Relaxed structures: P4/mmm MnPt(001) on Fm-3m GdSb(100)

5 cells of MnPt(001) on 4 of GdSb(100), with [310] along [011]; the film is strained by −1.4% and −1.4% in the plane and +1.6% along its normal. The learned potential PET-MAD placed the film on the substrate, for up to three pairs of terminations. DFT then relaxed up to 6 Å on each side of the interface, with the rest of the substrate held and the rest of the film rigid, and the same atoms of each slab alone.

The interface (16 Gd, 40 Mn, 40 Pt and 16 Sb atoms), relaxed in r2SCAN+rVV10:
112
Lattice="8.8078 0 0 0 8.8078 0 0 0 38.4" pbc="T T F"
Sb 4.401 0.007 6.834
Sb 8.805 0.007 6.834
Sb 4.401 4.411 6.834
Sb 8.805 4.411 6.834
Gd 2.198 2.21 7.077
Gd 6.602 2.21 7.077
Gd 2.198 6.614 7.077
Gd 6.602 6.614 7.077
Gd 0.002 0.006 9.985
Gd 4.406 0.006 9.985
Gd 0.002 4.41 9.985
Gd 4.406 4.41 9.985
Sb 2.201 2.208 10.063
Sb 6.605 2.208 10.063
Sb 2.201 6.612 10.063
Sb 6.605 6.612 10.063
Sb 0.003 0.008 13.039
Sb 4.418 0.004 13.039
Sb 0.014 4.407 13.039
Sb 4.407 4.412 13.039
Gd 2.22 2.201 13.117
Gd 6.606 2.215 13.117
Gd 2.202 6.619 13.117
Gd 6.624 6.605 13.117
Gd 8.787 0.148 16.002
Gd 0.049 4.269 16.001
Gd 4.383 4.552 16.002
Gd 4.453 8.673 16.001
Sb 2.329 2.194 16.295
Sb 6.507 2.223 16.297
Sb 2.103 6.627 16.297
Sb 6.733 6.598 16.295
Mn 6.624 0.002 18.697
Mn 2.221 4.406 18.698
Mn 3.958 0.922 18.844
Mn 1.303 1.718 18.775
Mn 7.544 2.689 18.775
Mn 4.889 3.485 18.842
Mn 8.362 5.326 18.844
Mn 5.707 6.122 18.775
Mn 3.14 7.093 18.775
Mn 0.485 7.889 18.842
Pt 2.221 0.002 20.598
Pt 8.375 0.885 20.564
Pt 5.76 1.758 20.591
Pt 3.087 2.651 20.59
Pt 0.472 3.522 20.564
Pt 6.625 4.406 20.598
Pt 3.971 5.289 20.564
Pt 1.356 6.162 20.591
Pt 7.491 7.055 20.59
Pt 4.875 7.926 20.564
Mn 3.99 0.881 22.449
Mn 1.333 1.762 22.449
Mn 7.513 2.646 22.449
Mn 4.856 3.527 22.449
Mn 8.394 5.285 22.449
Mn 5.737 6.166 22.449
Mn 3.11 7.05 22.449
Mn 0.453 7.931 22.449
Mn 6.625 0.002 22.455
Mn 2.222 4.406 22.455
Pt 2.221 0.002 24.291
Pt 8.387 0.883 24.291
Pt 5.745 1.764 24.291
Pt 3.102 2.644 24.291
Pt 0.46 3.525 24.291
Pt 6.625 4.406 24.291
Pt 3.983 5.287 24.291
Pt 1.341 6.168 24.291
Pt 7.506 7.048 24.291
Pt 4.864 7.929 24.291
Mn 6.625 0.002 26.145
Mn 3.983 0.883 26.145
Mn 1.341 1.764 26.145
Mn 7.506 2.644 26.145
Mn 4.864 3.525 26.145
Mn 2.221 4.406 26.145
Mn 8.387 5.287 26.145
Mn 5.745 6.168 26.145
Mn 3.102 7.048 26.145
Mn 0.46 7.929 26.145
Pt 2.221 0.002 27.998
Pt 8.387 0.883 27.998
Pt 5.745 1.764 27.998
Pt 3.102 2.644 27.998
Pt 0.46 3.525 27.998
Pt 6.625 4.406 27.998
Pt 3.983 5.287 27.998
Pt 1.341 6.168 27.998
Pt 7.506 7.048 27.998
Pt 4.864 7.929 27.998
Mn 6.625 0.002 29.851
Mn 3.983 0.883 29.851
Mn 1.341 1.764 29.851
Mn 7.506 2.644 29.851
Mn 4.864 3.525 29.851
Mn 2.221 4.406 29.851
Mn 8.387 5.287 29.851
Mn 5.745 6.168 29.851
Mn 3.102 7.048 29.851
Mn 0.46 7.929 29.851
Pt 2.221 0.002 31.704
Pt 8.387 0.883 31.704
Pt 5.745 1.764 31.704
Pt 3.102 2.644 31.704
Pt 0.46 3.525 31.704
Pt 6.625 4.406 31.704
Pt 3.983 5.287 31.704
Pt 1.341 6.168 31.704
Pt 7.506 7.048 31.704
Pt 4.864 7.929 31.704

The strained slab of P4/mmm MnPt(001) alone (40 Mn and 40 Pt atoms), relaxed in r2SCAN+rVV10:
80
Lattice="8.8078 0 0 0 8.8078 0 0 0 26.88" pbc="T T F"
Mn 6.626 0.003 6.973
Mn 3.983 0.884 6.973
Mn 1.341 1.765 6.973
Mn 7.506 2.646 6.973
Mn 4.864 3.526 6.973
Mn 2.222 4.407 6.973
Mn 8.387 5.288 6.973
Mn 5.745 6.169 6.973
Mn 3.103 7.05 6.973
Mn 0.46 7.93 6.973
Pt 2.222 0.003 8.785
Pt 8.387 0.884 8.785
Pt 5.745 1.765 8.785
Pt 3.103 2.646 8.785
Pt 0.46 3.527 8.785
Pt 6.626 4.407 8.785
Pt 3.983 5.288 8.785
Pt 1.341 6.169 8.785
Pt 7.506 7.05 8.785
Pt 4.864 7.93 8.785
Mn 6.626 0.003 10.667
Mn 3.983 0.884 10.667
Mn 1.341 1.765 10.667
Mn 7.507 2.646 10.667
Mn 4.864 3.527 10.667
Mn 2.222 4.407 10.667
Mn 8.387 5.288 10.667
Mn 5.745 6.169 10.667
Mn 3.103 7.05 10.667
Mn 0.46 7.93 10.667
Pt 2.222 0.003 12.514
Pt 8.387 0.884 12.514
Pt 5.745 1.765 12.514
Pt 3.103 2.646 12.514
Pt 0.46 3.527 12.514
Pt 6.626 4.407 12.514
Pt 3.983 5.288 12.514
Pt 1.341 6.169 12.514
Pt 7.506 7.05 12.514
Pt 4.864 7.93 12.514
Mn 6.626 0.003 14.367
Mn 3.983 0.884 14.367
Mn 1.341 1.765 14.367
Mn 7.506 2.646 14.367
Mn 4.864 3.527 14.367
Mn 2.222 4.407 14.367
Mn 8.387 5.288 14.367
Mn 5.745 6.169 14.367
Mn 3.103 7.05 14.367
Mn 0.46 7.93 14.367
Pt 2.222 0.003 16.22
Pt 8.387 0.884 16.22
Pt 5.745 1.765 16.22
Pt 3.103 2.646 16.22
Pt 0.46 3.527 16.22
Pt 6.626 4.407 16.22
Pt 3.983 5.288 16.22
Pt 1.341 6.169 16.22
Pt 7.506 7.05 16.22
Pt 4.864 7.93 16.22
Mn 6.626 0.003 18.073
Mn 3.983 0.884 18.073
Mn 1.341 1.765 18.073
Mn 7.506 2.646 18.073
Mn 4.864 3.527 18.073
Mn 2.222 4.407 18.073
Mn 8.387 5.288 18.073
Mn 5.745 6.169 18.073
Mn 3.103 7.05 18.073
Mn 0.46 7.93 18.073
Pt 2.222 0.003 19.926
Pt 8.387 0.884 19.926
Pt 5.745 1.765 19.926
Pt 3.103 2.646 19.926
Pt 0.46 3.527 19.926
Pt 6.626 4.407 19.926
Pt 3.983 5.288 19.926
Pt 1.341 6.169 19.926
Pt 7.506 7.05 19.926
Pt 4.864 7.93 19.926

The interface (16 Gd, 40 Mn, 40 Pt and 16 Sb atoms), relaxed in r2SCAN+rVV10:
112
Lattice="8.8078 0 0 0 8.8078 0 0 0 38.4" pbc="T T F"
Sb 4.401 0.007 6.807
Sb 8.805 0.007 6.807
Sb 4.401 4.411 6.807
Sb 8.805 4.411 6.807
Gd 2.198 2.21 7.051
Gd 6.602 2.21 7.051
Gd 2.198 6.614 7.051
Gd 6.602 6.614 7.051
Gd 0.002 0.006 9.958
Gd 4.406 0.006 9.958
Sb 2.201 2.208 10.037
Sb 6.605 2.208 10.037
Gd 0.002 4.41 9.958
Gd 4.406 4.41 9.958
Sb 2.201 6.612 10.037
Sb 6.605 6.612 10.037
Sb 4.404 0.001 13.044
Sb 0 4.405 13.044
Sb 0 0.002 13.096
Gd 2.202 2.203 13.125
Gd 6.605 2.203 13.124
Sb 4.404 4.406 13.096
Gd 2.201 6.607 13.124
Gd 6.606 6.607 13.124
Gd 8.806 4.397 16.114
Gd 4.402 8.801 16.114
Sb 2.206 2.201 16.24
Sb 6.602 2.197 16.241
Sb 2.198 6.601 16.241
Sb 6.61 6.605 16.24
Gd 0.001 0.001 16.257
Gd 4.405 4.405 16.257
Pt 1.779 0.871 18.603
Pt 7.943 1.784 18.602
Pt 5.27 2.632 18.604
Pt 2.627 3.544 18.602
Pt 6.183 5.275 18.603
Pt 3.539 6.188 18.602
Pt 0.867 7.036 18.604
Pt 7.03 7.948 18.602
Pt 4.405 0.007 18.817
Pt 0.001 4.411 18.817
Mn 0.001 0.006 20.404
Mn 6.221 0.882 20.439
Mn 3.528 1.822 20.439
Mn 0.877 2.594 20.439
Mn 6.993 3.533 20.439
Mn 4.405 4.41 20.404
Mn 1.817 5.286 20.439
Mn 7.931 6.226 20.439
Mn 5.281 6.998 20.439
Mn 2.589 7.937 20.439
Pt 4.405 0.006 22.299
Pt 1.767 0.882 22.314
Pt 7.933 1.772 22.314
Pt 5.281 2.644 22.314
Pt 2.639 3.534 22.314
Pt 0.001 4.41 22.299
Pt 6.17 5.286 22.314
Pt 3.529 6.176 22.314
Pt 0.877 7.048 22.314
Pt 7.043 7.938 22.314
Mn 0.001 0.006 24.152
Mn 6.166 0.887 24.152
Mn 3.524 1.768 24.152
Mn 0.882 2.648 24.152
Mn 7.047 3.529 24.152
Mn 4.405 4.41 24.152
Mn 1.762 5.291 24.152
Mn 7.928 6.171 24.152
Mn 5.286 7.052 24.152
Mn 2.643 7.933 24.152
Pt 4.405 0.006 26.005
Pt 1.762 0.887 26.005
Pt 7.928 1.768 26.005
Pt 5.286 2.648 26.005
Pt 2.643 3.529 26.005
Pt 0.001 4.41 26.005
Pt 6.166 5.291 26.005
Pt 3.524 6.171 26.005
Pt 0.882 7.052 26.005
Pt 7.047 7.933 26.005
Mn 0.001 0.006 27.858
Mn 6.166 0.887 27.858
Mn 3.524 1.768 27.858
Mn 0.882 2.648 27.858
Mn 7.047 3.529 27.858
Mn 4.405 4.41 27.858
Mn 1.762 5.291 27.858
Mn 7.928 6.171 27.858
Mn 5.286 7.052 27.858
Mn 2.643 7.933 27.858
Pt 4.405 0.006 29.711
Pt 1.762 0.887 29.711
Pt 7.928 1.768 29.711
Pt 5.286 2.648 29.711
Pt 2.643 3.529 29.711
Pt 0.001 4.41 29.711
Pt 6.166 5.291 29.711
Pt 3.524 6.171 29.711
Pt 0.882 7.052 29.711
Pt 7.047 7.933 29.711
Mn 0.001 0.006 31.564
Mn 6.166 0.887 31.564
Mn 3.524 1.768 31.564
Mn 0.882 2.648 31.564
Mn 7.047 3.529 31.564
Mn 4.405 4.41 31.564
Mn 1.762 5.291 31.564
Mn 7.928 6.171 31.564
Mn 5.286 7.052 31.564
Mn 2.643 7.933 31.564

The strained slab of P4/mmm MnPt(001) alone (40 Mn and 40 Pt atoms), relaxed in r2SCAN+rVV10:
80
Lattice="8.8078 0 0 0 8.8078 0 0 0 26.88" pbc="T T F"
Pt 4.405 0.007 7.037
Pt 1.763 0.887 7.037
Pt 7.928 1.768 7.037
Pt 5.286 2.649 7.037
Pt 2.644 3.53 7.037
Pt 0.002 4.41 7.037
Pt 6.167 5.291 7.037
Pt 3.525 6.172 7.037
Pt 0.882 7.053 7.037
Pt 7.048 7.934 7.037
Mn 0.001 0.007 8.757
Mn 6.167 0.887 8.757
Mn 3.525 1.768 8.757
Mn 0.882 2.649 8.757
Mn 7.048 3.53 8.757
Mn 4.405 4.41 8.757
Mn 1.763 5.291 8.757
Mn 7.928 6.172 8.757
Mn 5.286 7.053 8.757
Mn 2.644 7.934 8.757
Pt 4.405 0.006 10.671
Pt 1.763 0.887 10.671
Pt 7.928 1.768 10.671
Pt 5.286 2.649 10.671
Pt 2.644 3.53 10.671
Pt 0.001 4.41 10.671
Pt 6.167 5.291 10.671
Pt 3.525 6.172 10.671
Pt 0.882 7.053 10.671
Pt 7.048 7.934 10.671
Mn 0.002 0.006 12.514
Mn 6.167 0.887 12.514
Mn 3.525 1.768 12.514
Mn 0.882 2.649 12.514
Mn 7.048 3.53 12.514
Mn 4.405 4.41 12.514
Mn 1.763 5.291 12.514
Mn 7.928 6.172 12.514
Mn 5.286 7.053 12.514
Mn 2.644 7.934 12.514
Pt 4.405 0.006 14.367
Pt 1.763 0.887 14.367
Pt 7.928 1.768 14.367
Pt 5.286 2.649 14.367
Pt 2.644 3.53 14.367
Pt 0.002 4.41 14.367
Pt 6.167 5.291 14.367
Pt 3.525 6.172 14.367
Pt 0.882 7.053 14.367
Pt 7.048 7.934 14.367
Mn 0.002 0.006 16.22
Mn 6.167 0.887 16.22
Mn 3.525 1.768 16.22
Mn 0.882 2.649 16.22
Mn 7.048 3.53 16.22
Mn 4.405 4.41 16.22
Mn 1.763 5.291 16.22
Mn 7.928 6.172 16.22
Mn 5.286 7.053 16.22
Mn 2.644 7.934 16.22
Pt 4.405 0.006 18.073
Pt 1.763 0.887 18.073
Pt 7.928 1.768 18.073
Pt 5.286 2.649 18.073
Pt 2.644 3.53 18.073
Pt 0.002 4.41 18.073
Pt 6.167 5.291 18.073
Pt 3.525 6.172 18.073
Pt 0.882 7.053 18.073
Pt 7.048 7.934 18.073
Mn 0.002 0.006 19.926
Mn 6.167 0.887 19.926
Mn 3.525 1.768 19.926
Mn 0.882 2.649 19.926
Mn 7.048 3.53 19.926
Mn 4.405 4.41 19.926
Mn 1.763 5.291 19.926
Mn 7.928 6.172 19.926
Mn 5.286 7.053 19.926
Mn 2.644 7.934 19.926
